Relaxed structures from a DFT study of a Si dangling bond (backed by three Si, a centre of the Pb family) near the interface of Si2N2O on Si(001)

They can include metastable forms and reference structures, such as a clean host or a free molecule. Learned potentials proposed many of the starting structures, and made any amorphous part.

A reaction's end (H9N50O26Si161, net moment 1 μB), relaxed in r2SCAN:
246
Lattice="11.5491 0 0 0 11.5491 0 -0.0578 0.2343 28.0609" pbc="T T T"
O 7.375 7.486 0.115
N 11.333 0.265 0.172
N 3.505 3.347 0.363
Si 9.501 3.939 0.718
Si 6.544 11.504 0.674
Si 1.388 0.351 0.89
Si 5.104 3.715 0.924
Si 5.909 7.638 0.875
Si 1.377 7.778 0.92
Si 9.708 0.118 0.986
Si 10.491 7.816 0.993
Si 2.079 4.036 1.143
Si 1.904 9.82 2.037
Si 5.82 1.82 2.102
Si 9.629 5.881 2.083
Si 5.972 9.655 2.095
Si 9.533 2.079 2.244
Si 5.594 5.715 2.191
Si 9.764 9.684 2.242
Si 1.679 2.095 2.412
Si 1.929 5.986 2.373
Si 7.652 5.807 3.447
Si 3.905 9.754 3.371
Si 3.814 1.914 3.479
Si 7.633 1.987 3.584
Si 11.478 5.767 3.597
Si 7.795 9.614 3.562
Si 0.097 9.744 3.61
Si 11.364 2.037 3.736
Si 3.834 5.921 3.693
Si 3.839 3.87 4.865
Si 7.677 3.927 4.895
Si 7.688 7.695 4.903
Si 11.535 7.756 4.906
Si 3.871 7.89 4.908
Si 3.834 11.587 4.876
Si 7.706 11.575 4.9
Si 11.513 0.067 5.005
Si 11.479 3.936 5.046
Si 5.748 3.916 6.245
Si 5.764 11.592 6.242
Si 1.932 3.87 6.263
Si 9.545 3.915 6.334
Si 9.607 7.729 6.288
Si 1.925 7.762 6.255
Si 5.775 7.782 6.287
Si 1.928 11.6 6.282
Si 9.581 11.577 6.328
Si 1.924 1.969 7.643
Si 5.764 1.983 7.601
Si 1.94 5.802 7.596
Si 5.738 5.82 7.626
Si 1.895 9.67 7.633
Si 5.77 9.7 7.643
Si 9.582 1.971 7.662
Si 9.589 5.819 7.682
Si 9.577 9.652 7.672
Si -0.017 1.965 8.989
Si 3.848 1.977 8.983
Si 7.657 1.973 9.008
Si 0.015 5.768 8.97
Si 3.822 5.781 8.995
Si 7.651 5.805 9.018
Si -0.018 9.655 9.003
Si 3.83 9.668 8.981
Si 7.658 9.688 9.041
Si 0.008 7.687 10.307
Si 3.827 7.718 10.304
Si 7.643 7.732 10.349
Si -0.018 11.599 10.349
Si 3.831 11.607 10.333
Si -0.002 3.864 10.386
Si 3.817 3.864 10.394
Si 7.66 3.87 10.402
Si 7.657 11.627 10.397
Si 9.616 7.687 11.62
Si 9.612 3.851 11.748
Si 1.927 7.728 11.67
Si 5.712 7.671 11.691
Si 1.918 11.645 11.7
Si 5.71 11.596 11.742
Si 9.614 11.603 11.713
Si 5.726 3.831 11.773
Si 1.901 3.854 11.797
Si 9.624 9.603 12.942
Si 9.572 5.816 13.042
Si 5.692 9.605 12.985
Si 1.895 9.689 12.963
Si 1.942 5.84 13.078
Si 5.737 5.762 13.102
Si 1.907 1.93 13.218
Si 5.682 1.93 13.196
Si 9.653 1.932 13.154
Si 7.67 9.421 14.197
Si 11.516 5.979 14.334
Si 3.77 9.664 14.341
Si -0.015 9.763 14.299
Si 7.684 1.794 14.435
Si 7.669 5.698 14.45
Si 3.845 5.779 14.509
Si -0.004 1.962 14.634
Si 3.783 1.949 14.695
Si 7.666 11.256 15.553
Si 0.095 4.134 15.71
Si 3.77 7.78 15.732
Si 11.507 7.928 15.693
Si 7.719 3.72 15.775
Si 7.598 7.641 15.761
Si 3.813 11.416 15.909
Si 11.443 11.452 15.943
Si 3.787 3.981 16.086
Si 9.711 4.123 16.946
Si 5.868 10.676 16.904
Si 9.55 8.02 16.985
Si 1.845 7.867 17.096
Si 5.652 8.167 17.063
Si 9.361 11.008 17.139
Si 5.874 3.656 17.222
Si 1.782 4.66 17.339
Si 1.841 11.107 17.256
O 9.175 0.85 17.979
N 1.912 9.453 17.989
N 9.126 9.488 18.038
N 1.657 6.313 18.06
O 10.182 3.089 18.185
N 6.079 2.205 18.264
H 11.089 3.292 18.468
O 1.406 3.503 18.493
O 5.32 7.294 18.451
N 1.958 0.673 18.601
N 6.291 4.707 18.597
Si 6.204 0.513 18.726
Si 9.777 6.585 18.78
H 9.799 5.146 19.103
N 8.245 7.205 19.248
Si 8.894 1.53 19.419
Si 1.737 2.208 19.433
Si 5.497 5.99 19.42
Si 6.634 3.286 19.503
Si 8.32 8.902 19.52
N 4.893 11.248 19.592
Si 3.358 0.38 19.703
Si 1.131 6.636 19.728
N 11.092 7.246 19.731
Si 1.705 9.514 19.699
N 7.524 0.55 19.883
N 3.384 2.094 19.948
N 8.225 3.059 19.963
N 4.09 5.165 19.984
O 6.838 9.445 19.954
H 7.861 6.77 20.081
O 0.151 9.824 20.082
O 10.143 1.21 20.408
N 2.145 7.969 20.363
N 2.592 10.67 20.622
Si 4.115 3.455 20.661
O 5.703 3.168 20.846
N 1.331 5.357 20.794
O 6.237 6.474 20.849
Si 10.906 8.59 20.78
Si 5.53 10.062 20.762
N 0.82 2.514 20.941
N 9.276 8.928 20.966
Si 2.998 5.509 21.249
N 4.755 8.634 21.446
Si 7.509 0.406 21.588
Si 10.846 2.094 21.577
Si 8.444 3.32 21.664
O 10.062 3.533 21.759
Si 1.338 3.937 21.79
Si 3.109 8.177 21.83
N 3.055 3.912 21.877
N 6.039 11.195 21.989
H 7.721 4.503 22.109
Si 5.918 7.484 22.113
O 0.022 8.36 22.246
Si 2.452 10.823 22.296
N 8.705 11.044 22.371
N 8.05 1.839 22.495
N 3.071 6.619 22.522
Si 8.69 9.363 22.507
O 3.625 0.242 22.747
N 7.191 8.502 22.744
O 1.09 11.459 22.838
N 2.635 9.307 23.015
Si 5.153 0.374 23.226
N 10.758 1.462 23.206
Si 9.134 0.781 23.425
N 5.184 2.085 23.395
H 6.058 2.592 23.429
N 0.809 4.3 23.437
N 5.392 6.43 23.479
H 6.832 8.782 23.659
Si 11.11 8.155 23.785
Si 0.816 1.121 23.884
O 7.956 6.104 23.865
N 10.554 6.564 23.93
N 2.201 2.164 23.962
Si 3.786 6.011 24
N 9.722 9.178 23.95
Si 3.878 2.643 24.305
N 3.498 4.353 24.447
Si 11.33 5.157 24.42
Si 6.539 6.006 24.619
Si 1.891 3.715 24.672
Si 2.223 9.415 24.668
Si 9.226 6.004 24.814
N 5.426 11.395 24.819
N 0.892 8.286 24.883
N 8.52 11.625 24.924
N 9.883 4.412 25.01
H 1.83 10.762 24.956
H 5.267 10.442 25.117
O 6.556 4.506 25.23
Si 9.193 10.092 25.307
O 0.557 0.749 25.445
N 3.219 6.833 25.409
O 6.45 7.151 25.782
O 3.471 9.342 25.777
N 0.686 5.576 25.871
Si 1.525 7.029 25.885
N 4.126 2.103 25.971
Si 5.42 1.005 26.078
O 8.064 9.246 26.138
N 6.859 1.996 26.164
O 8.938 6.747 26.231
N 9.795 1.793 26.334
N 1.632 3.273 26.338
O 10.404 10.538 26.305
Si 8.259 1.032 26.385
Si 9.764 3.49 26.439
Si 10.977 0.526 26.547
Si 6.875 3.664 26.605
Si 7.711 7.747 26.615
Si 3.567 7.974 26.666
Si 2.939 2.456 27.144
Si 0.804 4.459 27.258
N 8.372 3.934 27.362
N 2.009 7.689 27.41
O 5.449 11.679 27.462
O 5.778 4.274 27.583
H 10.042 8.189 27.639
N 10.79 4.035 27.691
O 4.736 8.033 27.742
O 2.406 1.032 27.781
N 8.146 0.319 28.01

A reaction's end (H9N50O26Si161, net moment 1 μB), relaxed in r2SCAN:
246
Lattice="11.5491 0 0 0 11.5491 0 -0.0578 0.2343 28.0609" pbc="T T T"
O 7.361 7.481 0.107
N 11.326 0.239 0.17
N 3.501 3.334 0.363
Si 9.494 3.915 0.72
Si 6.539 11.485 0.669
Si 1.383 0.335 0.891
Si 5.102 3.7 0.921
Si 5.896 7.633 0.869
Si 1.366 7.77 0.913
Si 9.7 0.099 0.984
Si 10.48 7.806 0.992
Si 2.074 4.021 1.144
Si 1.899 9.809 2.038
Si 5.816 1.807 2.101
Si 9.623 5.869 2.079
Si 5.964 9.645 2.097
Si 9.527 2.061 2.248
Si 5.587 5.708 2.184
Si 9.758 9.673 2.248
Si 1.674 2.082 2.413
Si 1.922 5.978 2.365
Si 7.645 5.804 3.443
Si 3.899 9.749 3.374
Si 3.81 1.906 3.481
Si 7.626 1.98 3.588
Si 11.474 5.765 3.595
Si 7.788 9.61 3.567
Si 0.093 9.74 3.614
Si 11.361 2.031 3.74
Si 3.826 5.917 3.686
Si 3.834 3.869 4.864
Si 7.672 3.926 4.893
Si 7.682 7.692 4.907
Si 11.534 7.754 4.911
Si 3.864 7.884 4.905
Si 3.831 11.582 4.882
Si 7.7 11.57 4.907
Si 11.513 0.064 5.011
Si 11.477 3.936 5.045
Si 5.743 3.92 6.244
Si 1.929 0.054 6.294
Si 1.93 3.878 6.265
Si 9.542 3.921 6.332
Si 9.604 7.732 6.29
Si 1.925 7.768 6.265
Si 5.763 7.781 6.286
Si 5.759 11.59 6.253
Si 9.579 11.579 6.332
Si 1.925 1.98 7.647
Si 5.762 1.991 7.603
Si 1.94 5.809 7.606
Si 5.733 5.824 7.629
Si 9.581 1.979 7.66
Si 9.587 5.824 7.684
Si 1.901 9.676 7.651
Si 5.758 9.694 7.652
Si 9.577 9.655 7.676
Si -0.019 1.98 8.989
Si 3.85 2.002 8.99
Si 7.657 1.984 9.006
Si 0.012 5.78 8.975
Si 3.823 5.795 9.009
Si 7.647 5.813 9.018
Si -0.018 9.663 9.013
Si 3.832 9.687 9.017
Si 7.653 9.678 9.036
Si 0.013 7.696 10.321
Si 3.837 7.726 10.333
Si -0.021 11.616 10.349
Si 3.833 0.101 10.358
Si -0.004 3.878 10.39
Si 3.82 3.884 10.414
Si 7.658 3.884 10.401
Si 7.661 7.732 10.363
Si 7.637 11.623 10.37
Si 1.908 0.14 11.712
Si 9.607 3.86 11.746
Si 1.927 7.736 11.692
Si 5.738 7.697 11.709
Si 9.633 7.675 11.651
Si 9.584 11.584 11.673
Si 5.724 0.106 11.761
Si 1.894 3.871 11.808
Si 5.737 3.864 11.79
Si 9.629 9.613 12.941
Si 1.909 9.722 12.949
Si 5.697 9.656 12.975
Si 9.575 1.906 13.089
Si 1.96 5.845 13.108
Si 5.791 5.792 13.126
Si 9.621 5.801 13.087
Si 5.701 1.992 13.246
Si 1.859 1.967 13.254
Si 7.667 9.511 14.192
Si 3.779 9.703 14.332
Si 0.005 9.774 14.277
Si 0.013 5.923 14.425
Si 7.712 1.914 14.518
Si 7.725 5.732 14.501
Si 3.888 5.811 14.503
Si 11.4 1.931 14.575
Si 3.772 1.992 14.707
Si 7.656 11.34 15.571
Si 7.608 7.727 15.731
Si 3.788 7.817 15.719
Si 0.006 7.956 15.682
Si 0.073 4.026 15.807
Si 7.898 3.835 15.944
Si 3.802 11.451 15.905
Si 11.424 11.459 15.925
H 1.343 3.172 16.132
Si 3.852 4.022 16.068
Si 9.565 8.215 16.895
Si 5.852 10.699 16.897
Si 1.882 7.924 17.105
Si 5.662 8.186 17.059
Si 5.932 3.678 17.222
Si 9.354 11.101 17.151
Si 1.83 11.152 17.249
Si 9.892 4.369 17.386
Si 1.928 4.777 17.385
O 9.254 0.988 17.971
N 1.913 9.498 17.993
N 9.104 9.576 18.046
N 1.754 6.4 18.097
N 6.079 2.208 18.272
O 5.327 7.285 18.434
O 1.642 3.629 18.536
Si 9.801 6.598 18.463
N 1.947 0.722 18.584
O 10.402 3.315 18.593
N 6.304 4.708 18.628
Si 6.174 0.511 18.726
N 8.28 7.145 19.096
Si 1.752 2.268 19.405
Si 5.51 5.998 19.429
Si 8.881 1.496 19.455
Si 6.623 3.279 19.517
H 10.31 3.732 19.46
Si 8.301 8.846 19.476
N 4.864 11.236 19.603
Si 3.325 0.383 19.707
Si 1.132 6.62 19.727
N 11.033 7.085 19.654
Si 1.654 9.506 19.698
N 7.522 0.503 19.867
H 7.949 6.664 19.927
O 6.819 9.396 19.924
N 3.382 2.08 19.984
N 8.213 3.03 19.987
N 4.111 5.17 20.015
O 0.072 9.699 20.034
O 10.122 1.167 20.45
N 2.107 7.972 20.376
N 2.513 10.685 20.608
Si 4.116 3.443 20.678
Si 10.846 8.442 20.728
Si 5.521 10.034 20.745
N 1.336 5.361 20.812
O 6.282 6.499 20.835
N 0.81 2.53 20.923
O 5.706 3.153 20.866
N 9.222 8.801 20.947
Si 3.003 5.505 21.262
N 4.735 8.616 21.44
Si 7.514 0.356 21.579
Si 10.858 2.07 21.581
Si 8.424 3.275 21.694
O 10.049 3.509 21.736
Si 1.339 3.933 21.794
Si 3.086 8.167 21.831
N 3.054 3.909 21.888
N 6.043 11.159 21.982
Si 5.914 7.473 22.112
H 7.71 4.457 22.153
O -0.022 8.233 22.193
Si 2.429 10.818 22.284
N 8.728 10.996 22.338
N 8.043 1.786 22.5
N 3.057 6.616 22.536
Si 8.685 9.313 22.488
O 3.625 0.22 22.712
N 7.168 8.502 22.754
O 1.078 11.45 22.852
N 2.605 9.303 23.003
Si 5.147 0.35 23.212
N 10.756 1.452 23.213
Si 9.143 0.732 23.413
N 5.18 2.061 23.391
H 6.057 2.561 23.437
N 0.804 4.277 23.444
N 5.386 6.404 23.468
H 6.777 8.853 23.63
Si 11.102 8.096 23.753
Si 0.815 1.113 23.896
O 7.949 6.082 23.864
N 10.537 6.518 23.937
N 9.733 9.141 23.923
N 2.204 2.146 23.962
Si 3.78 5.996 24.003
Si 3.879 2.626 24.306
Si 11.319 5.121 24.431
N 3.499 4.335 24.45
Si 6.53 5.982 24.614
Si 1.893 3.698 24.675
Si 2.196 9.391 24.657
Si 9.211 5.962 24.821
N 0.886 8.238 24.849
N 5.409 11.369 24.807
N 8.523 11.581 24.907
N 9.872 4.37 25.014
H 1.774 10.723 24.973
H 5.22 10.421 25.107
O 6.555 4.48 25.224
Si 9.206 10.049 25.287
N 3.214 6.806 25.419
O 0.562 0.743 25.457
O 6.437 7.123 25.781
O 3.456 9.321 25.751
N 0.673 5.551 25.88
Si 1.516 7.003 25.88
N 4.125 2.084 25.972
Si 5.414 0.979 26.069
N 6.858 1.963 26.146
O 8.078 9.206 26.119
O 8.921 6.7 26.241
N 9.788 1.754 26.326
N 1.632 3.255 26.339
O 10.417 10.505 26.284
Si 8.254 0.992 26.371
Si 9.758 3.45 26.444
Si 10.975 0.495 26.547
Si 6.872 3.632 26.598
Si 7.703 7.717 26.609
Si 3.553 7.965 26.659
Si 2.939 2.44 27.146
Si 0.796 4.433 27.263
N 8.366 3.896 27.365
N 1.991 7.688 27.398
O 5.446 11.655 27.453
O 5.774 4.242 27.575
H 10.028 8.184 27.639
N 10.785 3.996 27.694
O 4.72 8.037 27.737
O 2.403 1.017 27.784
N 8.14 0.291 28.003

A reaction's end (H9N50O26Si161, net moment 1 μB), relaxed in r2SCAN:
246
Lattice="11.5491 0 0 0 11.5491 0 -0.0578 0.2343 28.0609" pbc="T T T"
O 7.359 7.482 0.113
N 11.328 0.238 0.172
N 3.501 3.337 0.356
Si 9.493 3.916 0.725
Si 6.54 11.488 0.686
Si 1.386 0.332 0.901
Si 5.103 3.703 0.922
Si 5.892 7.637 0.88
Si 1.364 7.77 0.914
Si 9.703 0.101 0.996
Si 10.482 7.81 0.993
Si 2.079 4.025 1.15
Si 1.901 9.809 2.041
Si 5.818 1.816 2.105
Si 9.627 5.873 2.078
Si 5.963 9.65 2.106
Si 5.59 5.71 2.186
Si 9.53 2.068 2.251
Si 9.758 9.674 2.254
Si 1.676 2.087 2.415
Si 1.925 5.985 2.368
Si 7.649 5.819 3.441
Si 3.901 9.761 3.378
Si 3.812 1.924 3.485
Si 7.629 1.995 3.589
Si 11.476 5.78 3.597
Si 7.79 9.622 3.571
Si 0.096 9.749 3.617
Si 11.363 2.043 3.741
Si 3.831 5.932 3.69
Si 3.835 0.049 4.884
Si 3.838 3.885 4.871
Si 7.677 3.943 4.894
Si 7.687 7.706 4.913
Si -0.011 7.768 4.919
Si 3.874 7.901 4.915
Si 7.704 11.587 4.909
Si 11.518 0.078 5.013
Si 11.481 3.95 5.046
Si 5.75 3.942 6.248
Si 1.933 0.076 6.294
Si 5.765 0.066 6.253
Si 1.932 3.899 6.27
Si 9.548 3.94 6.335
Si 1.931 7.789 6.27
Si 5.775 7.805 6.298
Si 9.609 7.754 6.296
Si 9.584 11.6 6.333
Si 1.93 2.001 7.649
Si 5.77 2.013 7.604
Si 1.945 5.832 7.607
Si 5.744 5.846 7.633
Si 1.909 9.703 7.649
Si 9.59 1.999 7.663
Si 9.595 5.845 7.685
Si 5.771 9.727 7.656
Si 9.583 9.679 7.677
Si -0.01 2.006 8.995
Si 3.858 2.027 8.988
Si 7.666 2.01 9.011
Si 0.018 5.808 8.979
Si 3.829 5.82 9.008
Si 7.658 5.837 9.022
Si -0.011 9.697 9.013
Si 3.841 9.718 9.012
Si 7.666 9.723 9.047
Si 0.016 7.731 10.319
Si 3.838 7.757 10.323
Si -0.004 0.097 10.361
Si 3.848 0.127 10.357
Si 7.67 0.12 10.401
Si 0.008 3.906 10.395
Si 3.829 3.908 10.412
Si 7.673 3.907 10.409
Si 7.654 7.767 10.355
Si 9.625 7.734 11.63
Si 9.625 0.109 11.718
Si 1.929 0.171 11.714
Si 5.729 7.72 11.702
Si 1.933 7.771 11.684
Si 5.738 0.13 11.76
Si 1.909 3.904 11.805
Si 5.746 3.884 11.783
Si 9.624 3.897 11.754
Si 9.636 9.66 12.941
Si 1.922 9.752 12.949
Si 9.591 5.863 13.05
Si 5.699 9.676 12.97
Si 5.764 5.811 13.117
Si 1.948 5.881 13.096
Si 5.732 2.013 13.242
Si 9.669 1.987 13.166
Si 1.908 2.003 13.252
Si 7.669 9.534 14.185
Si 3.789 9.706 14.34
Si 0.015 9.835 14.272
Si -0.03 6.017 14.365
Si 7.744 1.936 14.517
Si 3.865 5.813 14.51
Si 7.703 5.777 14.475
Si -0.016 2.039 14.679
Si 3.809 1.992 14.708
Si 7.665 11.361 15.566
Si 3.794 7.813 15.722
Si 7.602 7.751 15.726
Si -0.004 8.007 15.658
Si 0.056 4.2 15.798
Si 7.86 3.877 15.902
Si 3.819 11.455 15.913
Si 11.456 11.501 15.937
Si 3.829 4.012 16.081
Si 9.565 8.235 16.881
Si 5.871 10.695 16.894
Si 1.87 7.878 17.073
Si 5.664 8.187 17.064
Si 9.371 11.092 17.124
Si 5.923 3.694 17.199
Si 1.845 11.116 17.249
Si 9.803 4.459 17.268
Si 1.831 4.66 17.31
O 9.242 0.961 17.983
N 1.704 6.309 18.032
N 1.921 9.458 17.982
N 9.11 9.594 18.048
N 6.077 2.209 18.261
Si 9.785 6.616 18.442
O 5.336 7.277 18.447
O 10.228 3.33 18.479
O 1.462 3.509 18.495
N 1.955 0.674 18.607
H 11.188 3.38 18.626
N 6.331 4.702 18.641
Si 6.17 0.507 18.72
N 8.271 7.17 19.091
Si 1.754 2.206 19.427
Si 5.518 5.994 19.436
Si 8.908 1.463 19.454
Si 6.559 3.264 19.506
Si 8.319 8.865 19.472
N 11.034 7.061 19.641
N 4.878 11.231 19.612
Si 3.333 0.348 19.715
H 8.818 3.837 19.657
Si 1.129 6.571 19.678
Si 1.67 9.464 19.681
N 7.493 0.611 19.91
H 7.941 6.699 19.928
O 6.853 9.446 19.943
N 3.386 2.063 19.984
N 8.225 3.087 20.017
N 4.132 5.137 20.022
O 0.094 9.671 20.038
N 2.122 7.92 20.341
O 10.126 1.183 20.463
N 2.535 10.636 20.607
Si 4.117 3.419 20.699
Si 10.862 8.413 20.724
N 1.347 5.323 20.78
O 6.294 6.481 20.845
Si 5.525 10.025 20.755
N 0.801 2.514 20.934
O 5.717 3.11 20.882
N 9.243 8.8 20.943
Si 3.005 5.488 21.251
N 4.745 8.598 21.432
Si 7.494 0.35 21.61
Si 10.856 2.077 21.61
Si 8.409 3.266 21.846
O 10.015 3.503 21.788
Si 1.343 3.921 21.796
Si 3.088 8.143 21.811
N 3.054 3.894 21.894
N 6.031 11.15 21.999
Si 5.921 7.461 22.121
H 7.673 4.459 22.221
O -0.011 8.198 22.189
Si 2.424 10.791 22.28
N 8.728 10.993 22.329
N 8.021 1.768 22.544
N 3.062 6.595 22.523
Si 8.698 9.304 22.482
O 3.612 0.205 22.708
N 7.181 8.49 22.753
O 1.073 11.443 22.833
N 2.604 9.274 22.99
Si 5.126 0.339 23.228
N 10.751 1.436 23.223
Si 9.149 0.701 23.435
N 5.16 2.053 23.388
N 0.796 4.265 23.434
H 6.043 2.527 23.523
N 5.388 6.394 23.472
H 6.816 8.807 23.653
Si 11.107 8.083 23.751
Si 0.82 1.092 23.902
O 7.946 6.072 23.871
N 10.53 6.509 23.942
N 9.745 9.141 23.914
N 2.194 2.14 23.963
Si 3.778 5.986 24.003
Si 3.865 2.615 24.32
Si 11.315 5.111 24.427
N 3.489 4.327 24.451
Si 6.527 5.968 24.624
Si 2.202 9.368 24.649
Si 1.88 3.696 24.687
Si 9.209 5.951 24.832
N 0.887 8.223 24.847
N 5.397 11.361 24.817
H 1.786 10.707 24.937
N 8.517 11.559 24.911
N 9.868 4.356 25.007
H 5.229 10.409 25.117
O 6.553 4.458 25.214
Si 9.21 10.031 25.293
N 3.217 6.803 25.411
O 0.564 0.712 25.455
O 3.456 9.313 25.746
O 6.437 7.104 25.79
N 0.69 5.527 25.862
Si 1.521 6.989 25.88
N 4.123 2.076 25.977
Si 5.41 0.97 26.083
N 6.857 1.951 26.136
O 8.076 9.183 26.103
N 9.79 1.741 26.309
N 1.624 3.235 26.343
O 8.919 6.683 26.251
O 10.417 10.492 26.287
Si 8.254 0.982 26.38
Si 9.757 3.436 26.445
Si 10.977 0.482 26.554
Si 6.871 3.618 26.6
Si 7.702 7.702 26.622
Si 3.554 7.959 26.663
Si 2.937 2.433 27.157
Si 0.797 4.421 27.27
N 8.365 3.882 27.359
N 1.992 7.676 27.394
O 5.449 11.65 27.464
O 5.771 4.236 27.566
H 10.021 8.194 27.641
N 10.781 3.994 27.687
O 4.726 8.039 27.732
O 2.406 1.008 27.787
N 8.142 0.29 28.005

A reaction's end (H9N50O26Si161, net moment 1 μB), relaxed in r2SCAN under constraints:
246
Lattice="11.5491 0 0 0 11.5491 0 -0.0578 0.2343 28.0609" pbc="T T T"
O 7.355 7.47 0.108
N 11.325 0.233 0.174
N 3.499 3.335 0.361
Si 9.489 3.914 0.72
Si 6.535 11.485 0.678
Si 1.381 0.333 0.898
Si 5.1 3.701 0.923
Si 5.89 7.629 0.87
Si 1.363 7.767 0.91
Si 9.698 0.1 0.991
Si 10.477 7.808 0.991
Si 2.073 4.024 1.144
Si 1.897 9.807 2.04
Si 5.813 1.812 2.106
Si 9.62 5.872 2.078
Si 5.96 9.644 2.1
Si 9.523 2.067 2.249
Si 5.582 5.71 2.188
Si 9.755 9.674 2.251
Si 1.67 2.087 2.414
Si 1.919 5.981 2.368
Si 7.642 5.815 3.445
Si 3.897 9.758 3.378
Si 3.806 1.919 3.485
Si 7.623 1.992 3.59
Si 11.469 5.777 3.597
Si 7.785 9.618 3.569
Si 0.09 9.749 3.615
Si 11.356 2.046 3.74
Si 3.824 5.93 3.692
Si 3.827 0.047 4.883
Si 3.831 3.883 4.87
Si 7.669 3.94 4.896
Si 7.681 7.705 4.911
Si 11.53 7.767 4.915
Si 3.864 7.898 4.915
Si 7.698 11.583 4.907
Si 11.508 0.079 5.007
Si 11.472 3.95 5.048
Si 5.742 3.94 6.249
Si 1.92 0.076 6.289
Si 5.758 0.063 6.252
Si 1.924 3.898 6.269
Si 9.539 3.939 6.337
Si 1.92 7.788 6.268
Si 5.768 7.804 6.297
Si 9.602 7.751 6.296
Si 9.576 11.598 6.332
Si 1.918 1.999 7.647
Si 5.761 2.01 7.605
Si 1.936 5.831 7.609
Si 5.734 5.845 7.636
Si 1.891 9.704 7.646
Si 9.579 1.998 7.664
Si 9.585 5.843 7.689
Si 5.763 9.726 7.659
Si 9.574 9.679 7.681
Si 3.846 2.025 8.985
Si 7.656 2.01 9.013
Si 11.527 2.003 8.994
Si 0.009 5.805 8.981
Si 3.819 5.823 9.009
Si 7.649 5.838 9.027
Si 3.824 9.721 9.002
Si 11.526 9.693 9.017
Si 7.658 9.723 9.053
Si 0.001 7.726 10.322
Si 3.82 7.768 10.316
Si -0.021 0.096 10.36
Si 3.832 0.126 10.353
Si 7.659 0.121 10.405
Si -0.007 3.902 10.396
Si 3.817 3.907 10.406
Si 7.661 3.906 10.411
Si 7.646 7.768 10.36
Si 9.614 7.725 11.645
Si 9.613 0.106 11.727
Si 1.913 0.166 11.714
Si 5.71 7.739 11.691
Si 1.919 7.767 11.686
Si 5.72 0.13 11.76
Si 1.899 3.902 11.804
Si 5.729 3.893 11.781
Si 9.611 3.899 11.763
Si 1.906 9.748 12.951
Si 5.695 9.682 12.98
Si 9.624 9.656 12.951
Si 5.745 5.836 13.093
Si 1.931 5.876 13.097
Si 9.577 5.856 13.074
Si 1.887 2 13.249
Si 5.709 2.016 13.233
Si 9.653 1.984 13.175
Si 7.663 9.542 14.206
Si 3.774 9.703 14.335
Si 0.003 9.824 14.283
Si 11.508 5.984 14.389
Si 7.714 1.931 14.504
Si 3.856 5.816 14.493
Si 7.667 5.791 14.47
Si -0.028 2.031 14.684
Si 3.786 1.989 14.697
Si 7.657 11.374 15.585
Si 3.78 7.809 15.718
Si 7.598 7.754 15.742
Si -0.023 7.988 15.663
Si 0.021 4.17 15.843
Si 7.767 3.879 15.862
Si 3.803 11.449 15.907
Si 11.442 11.498 15.944
Si 3.818 4.015 16.066
Si 9.555 8.282 16.9
Si 5.851 10.702 16.898
Si 9.645 4.76 17.006
Si 1.854 7.873 17.075
Si 5.649 8.187 17.065
Si 5.886 3.67 17.233
Si 9.363 11.163 17.162
Si 1.834 4.656 17.31
Si 1.837 11.11 17.255
O 9.287 1.055 17.988
N 1.689 6.304 18.03
N 1.912 9.45 17.981
N 9.095 9.648 18.058
N 6.079 2.204 18.28
O 5.313 7.279 18.438
O 1.547 3.509 18.51
Si 9.762 6.66 18.451
N 1.96 0.663 18.607
N 6.307 4.704 18.624
Si 6.172 0.502 18.73
O 10.478 3.471 18.826
H 11.441 3.625 18.766
N 8.249 7.204 19.083
Si 1.771 2.187 19.443
Si 5.498 5.986 19.423
Si 8.876 1.485 19.483
Si 6.64 3.279 19.514
Si 8.306 8.893 19.48
H 10.164 3.915 19.628
N 4.875 11.208 19.606
Si 3.34 0.333 19.718
Si 1.114 6.561 19.684
N 11.019 7.054 19.654
Si 1.665 9.455 19.684
N 7.518 0.496 19.875
H 7.902 6.716 19.903
O 6.823 9.404 19.949
N 3.401 2.041 19.992
N 8.23 3.029 19.996
N 4.104 5.14 20
O 0.088 9.662 20.033
N 2.111 7.909 20.342
O 10.113 1.133 20.475
N 2.531 10.626 20.609
Si 4.128 3.419 20.68
Si 10.851 8.415 20.731
N 1.326 5.304 20.78
O 6.272 6.475 20.832
Si 5.516 10.016 20.759
N 0.82 2.476 20.944
O 5.721 3.147 20.865
N 9.235 8.807 20.947
Si 2.99 5.475 21.242
N 4.73 8.592 21.44
Si 7.503 0.341 21.591
Si 10.856 2.037 21.598
Si 8.426 3.259 21.712
O 10.054 3.482 21.758
Si 1.343 3.895 21.798
Si 3.078 8.131 21.813
N 3.056 3.883 21.882
N 6.032 11.146 21.991
Si 5.911 7.452 22.11
H 7.717 4.444 22.172
O -0.019 8.201 22.195
Si 2.422 10.779 22.283
N 8.713 10.98 22.351
N 8.036 1.77 22.51
N 3.047 6.581 22.52
Si 8.685 9.298 22.49
O 3.613 11.731 22.723
N 7.17 8.476 22.751
O 1.073 11.429 22.84
N 2.59 9.26 22.992
Si 5.134 0.33 23.222
N 10.752 1.423 23.228
Si 9.134 0.713 23.425
N 5.164 2.042 23.386
H 6.044 2.538 23.436
N 0.801 4.257 23.439
N 5.378 6.387 23.467
H 6.794 8.802 23.643
Si 11.098 8.077 23.755
Si 0.814 1.083 23.901
O 7.942 6.065 23.869
N 10.529 6.499 23.938
N 9.732 9.127 23.925
N 2.197 2.126 23.965
Si 3.771 5.975 23.994
Si 3.87 2.608 24.309
N 3.489 4.317 24.447
Si 11.313 5.102 24.426
Si 6.521 5.966 24.616
Si 2.194 9.361 24.649
Si 1.884 3.679 24.679
Si 9.205 5.943 24.825
N 5.402 11.357 24.817
N 0.877 8.22 24.853
H 1.782 10.7 24.947
N 8.515 11.564 24.917
N 9.867 4.351 25.013
H 5.223 10.408 25.119
O 6.544 4.463 25.223
Si 9.203 10.033 25.292
N 3.208 6.791 25.41
O 0.565 0.711 25.462
O 3.453 9.303 25.744
O 6.431 7.107 25.782
N 0.673 5.53 25.871
Si 1.512 6.984 25.879
N 4.123 2.075 25.975
Si 5.411 0.969 26.076
N 6.855 1.952 26.148
O 8.072 9.187 26.116
O 8.915 6.682 26.244
N 9.788 1.739 26.326
N 1.626 3.237 26.343
O 10.411 10.49 26.291
Si 8.251 0.981 26.378
Si 9.755 3.434 26.446
Si 10.973 0.478 26.552
Si 6.868 3.621 26.6
Si 7.697 7.7 26.611
Si 3.55 7.948 26.655
Si 2.938 2.432 27.152
Si 0.792 4.421 27.263
N 8.363 3.884 27.363
N 1.989 7.67 27.395
O 5.442 11.65 27.463
O 5.775 4.239 27.577
H 10.019 8.185 27.639
N 10.781 3.988 27.694
O 4.717 8.028 27.733
O 2.406 1.011 27.793
N 8.137 0.287 28.01
